Relaxed structures: I41/amd TiO2(112) on Fd-3m MgSc2S4(100)

2 cells of TiO2(112) on 1 of MgSc2S4(100), with [3-1-1] along [011]; the film is strained by −0.7% and −2.6% in the plane and +1.9% along its normal. The learned potential PET-MAD placed the film on the substrate, for up to three pairs of terminations. DFT then relaxed up to 6 Å on each side of the interface, with the rest of the substrate held and the rest of the film rigid, and the same atoms of each slab alone.

The interface (7 Mg, 64 O, 28 S, 14 Sc and 32 Ti atoms), relaxed in r2SCAN+rVV10:
145
Lattice="7.5195 0 0 0 7.5195 0 0 0 51.2" pbc="T T F"
S 5.632 0.377 6.784
S 1.776 1.713 7.518
Sc 3.732 0.363 8.073
Mg 7.416 0.268 8.295
S 3.67 5.584 9.457
Sc 1.825 3.394 9.553
S 0.039 5.493 9.703
S 3.916 1.965 10.03
S 7.278 2.042 10.025
Sc 5.59 3.922 10.021
Mg 3.811 7.317 11.274
S 1.825 3.767 12.246
Sc 0.116 5.681 12.392
S 1.787 0.047 12.549
Sc 0.025 1.949 12.501
S 5.797 3.899 12.476
S 5.83 7.513 12.564
Mg 3.76 3.76 13.786
S 0 1.769 15.037
S 0 5.751 15.037
Sc 1.88 0 15.115
Sc 5.64 0 15.115
S 3.76 1.769 15.194
S 3.76 5.751 15.194
Mg 0 3.76 16.445
S 1.991 0 17.695
S 5.529 0 17.695
Sc 3.76 1.88 17.774
Sc 3.76 5.64 17.774
S 1.991 3.76 17.852
S 5.529 3.76 17.852
Mg 0 0 19.103
S 3.759 2.065 20.309
S 3.741 5.421 20.32
Sc 1.792 3.701 20.404
Sc 5.68 3.731 20.44
S 7.511 5.51 20.525
S 7.462 1.942 20.634
Mg 3.833 7.517 21.413
S 1.837 0.062 22.837
S 1.728 3.737 22.965
S 5.649 7.402 22.997
Sc 0.088 5.71 23.103
S 5.811 3.774 23.157
Sc 7.392 1.793 23.477
Mg 3.712 3.206 24.22
Sc 3.464 6.571 24.619
O 6.978 1.226 25.491
S 3.573 1.295 25.618
S 1.058 6.247 25.586
O 3.612 4.566 25.677
O 1.097 3.14 25.828
O 5.19 6.546 25.756
Ti 5.729 0.584 26.725
Ti 1.108 1.547 26.837
Ti 1.962 4.409 26.795
Ti 4.894 5.234 27.078
O 7.155 1.538 27.938
O 2.206 2.803 27.95
O 5.904 4.027 28.041
O 3.39 5.47 28.004
O 6.004 6.552 27.99
O 2.029 0.36 28.175
O 4.709 1.424 28.199
O 0.959 5.161 28.285
Ti 3.05 1.669 29.201
Ti 5.969 2.434 29.233
Ti 6.869 5.394 29.251
Ti 2.194 6.325 29.28
O 4.333 2.835 30.188
O 7.079 3.744 30.232
O 0.559 6.581 30.233
O 3.36 0.026 30.253
O 6.643 1.358 30.631
O 1.931 2.329 30.639
O 2.876 5.142 30.655
O 5.703 6.064 30.654
Ti 0.29 2.62 31.618
Ti 3.179 3.491 31.617
Ti 4.049 6.38 31.618
Ti 6.939 7.251 31.617
O 0.544 0.985 32.632
O 1.54 3.757 32.622
O 4.304 4.745 32.632
O 5.299 7.517 32.622
O 3.898 2.338 32.984
O 6.659 3.332 32.992
O 0.138 6.098 32.984
O 2.899 7.091 32.992
Ti 4.155 0.708 33.995
Ti 5.026 3.596 33.996
Ti 0.395 4.467 33.995
Ti 1.266 7.356 33.996
O 2.516 0.973 35
O 5.28 1.961 35.009
O 6.276 4.733 35
O 1.52 5.721 35.009
O 0.115 0.548 35.37
O 1.114 3.314 35.362
O 3.875 4.308 35.37
O 4.874 7.074 35.362
Ti 6.002 0.813 36.373
Ti 1.371 1.684 36.373
Ti 2.242 4.573 36.373
Ti 5.131 5.444 36.373
O 7.252 1.95 37.377
O 2.497 2.937 37.387
O 3.492 5.709 37.377
O 6.256 6.697 37.387
O 2.09 0.531 37.74
O 4.851 1.524 37.747
O 5.85 4.291 37.74
O 1.091 5.284 37.747
Ti 3.218 1.789 38.751
Ti 6.107 2.66 38.75
Ti 6.978 5.549 38.751
Ti 2.347 6.42 38.75
O 3.502 0.125 39.744
O 4.444 2.945 39.74
O 7.261 3.885 39.744
O 0.684 6.705 39.74
O 6.764 1.482 40.111
O 2.042 2.441 40.115
O 3.004 5.241 40.111
O 5.801 6.201 40.115
Ti 0.46 2.687 41.109
Ti 3.245 3.662 41.11
Ti 4.22 6.447 41.109
Ti 7.005 7.422 41.11
O 5.389 0.059 42.178
O 0.616 1.071 42.181
O 1.63 3.818 42.178
O 4.376 4.83 42.181
O 3.913 2.414 42.385
O 6.733 3.351 42.387
O 0.153 6.174 42.385
O 2.973 7.111 42.387
Ti 4.166 1.008 43.43
Ti 5.325 3.607 43.429
Ti 0.406 4.767 43.43
Ti 1.565 7.367 43.429
O 2.574 0.959 44.429
O 5.28 2.014 44.427
O 6.334 4.719 44.429
O 1.52 5.773 44.427

The strained slab of I41/amd TiO2(112) alone (64 O and 32 Ti atoms), relaxed in r2SCAN+rVV10:
96
Lattice="7.5195 0 0 0 7.5195 0 0 0 32" pbc="T T F"
O 0.033 0.548 6.755
O 1.101 3.241 6.754
O 3.793 4.308 6.755
O 4.86 7.001 6.754
Ti 5.963 0.502 7.745
Ti 1.053 1.652 7.745
Ti 2.203 4.262 7.745
Ti 4.813 5.412 7.745
O 7.179 1.911 8.806
O 2.459 2.87 8.809
O 3.419 5.67 8.806
O 6.219 6.63 8.809
O 2.015 0.437 8.989
O 4.746 1.464 8.989
O 5.775 4.197 8.989
O 0.987 5.224 8.989
Ti 3.118 1.611 10.071
Ti 5.92 2.568 10.07
Ti 6.878 5.37 10.07
Ti 2.161 6.327 10.07
O 3.374 0.027 11.069
O 4.337 2.826 11.067
O 7.134 3.787 11.069
O 0.577 6.585 11.067
O 6.635 1.384 11.437
O 1.935 2.322 11.441
O 2.876 5.144 11.437
O 5.695 6.082 11.441
Ti 0.277 2.616 12.432
Ti 3.166 3.487 12.431
Ti 4.037 6.376 12.432
Ti 6.926 7.247 12.431
O 0.531 0.981 13.446
O 1.527 3.753 13.436
O 4.291 4.741 13.446
O 5.286 7.513 13.436
O 3.885 2.334 13.799
O 6.646 3.328 13.806
O 0.125 6.094 13.799
O 2.886 7.087 13.806
Ti 4.142 0.704 14.809
Ti 5.013 3.592 14.81
Ti 0.382 4.463 14.809
Ti 1.253 7.352 14.81
O 2.503 0.969 15.814
O 5.267 1.957 15.823
O 6.263 4.729 15.814
O 1.507 5.717 15.823
O 0.102 0.544 16.183
O 1.101 3.31 16.176
O 3.862 4.304 16.183
O 4.861 7.07 16.176
Ti 5.989 0.809 17.188
Ti 1.358 1.68 17.187
Ti 2.229 4.569 17.188
Ti 5.118 5.44 17.187
O 7.239 1.945 18.191
O 2.484 2.933 18.201
O 3.479 5.705 18.191
O 6.243 6.693 18.201
O 2.078 0.527 18.554
O 4.838 1.52 18.561
O 5.837 4.287 18.554
O 1.078 5.28 18.561
Ti 3.205 1.785 19.565
Ti 6.094 2.656 19.564
Ti 6.965 5.545 19.565
Ti 2.334 6.416 19.564
O 3.489 0.121 20.558
O 4.431 2.941 20.554
O 7.248 3.881 20.558
O 0.671 6.701 20.554
O 6.751 1.478 20.925
O 2.029 2.437 20.929
O 2.991 5.237 20.925
O 5.789 6.197 20.929
Ti 0.447 2.683 21.923
Ti 3.232 3.658 21.924
Ti 4.207 6.443 21.923
Ti 6.992 7.418 21.924
O 5.377 0.055 22.992
O 0.603 1.067 22.995
O 1.617 3.814 22.992
O 4.363 4.827 22.995
O 3.9 2.41 23.199
O 6.72 3.347 23.201
O 0.14 6.17 23.199
O 2.96 7.107 23.201
Ti 4.153 1.004 24.244
Ti 5.312 3.603 24.243
Ti 0.393 4.763 24.244
Ti 1.552 7.363 24.243
O 2.561 0.955 25.243
O 5.267 2.01 25.241
O 6.321 4.715 25.243
O 1.507 5.769 25.241
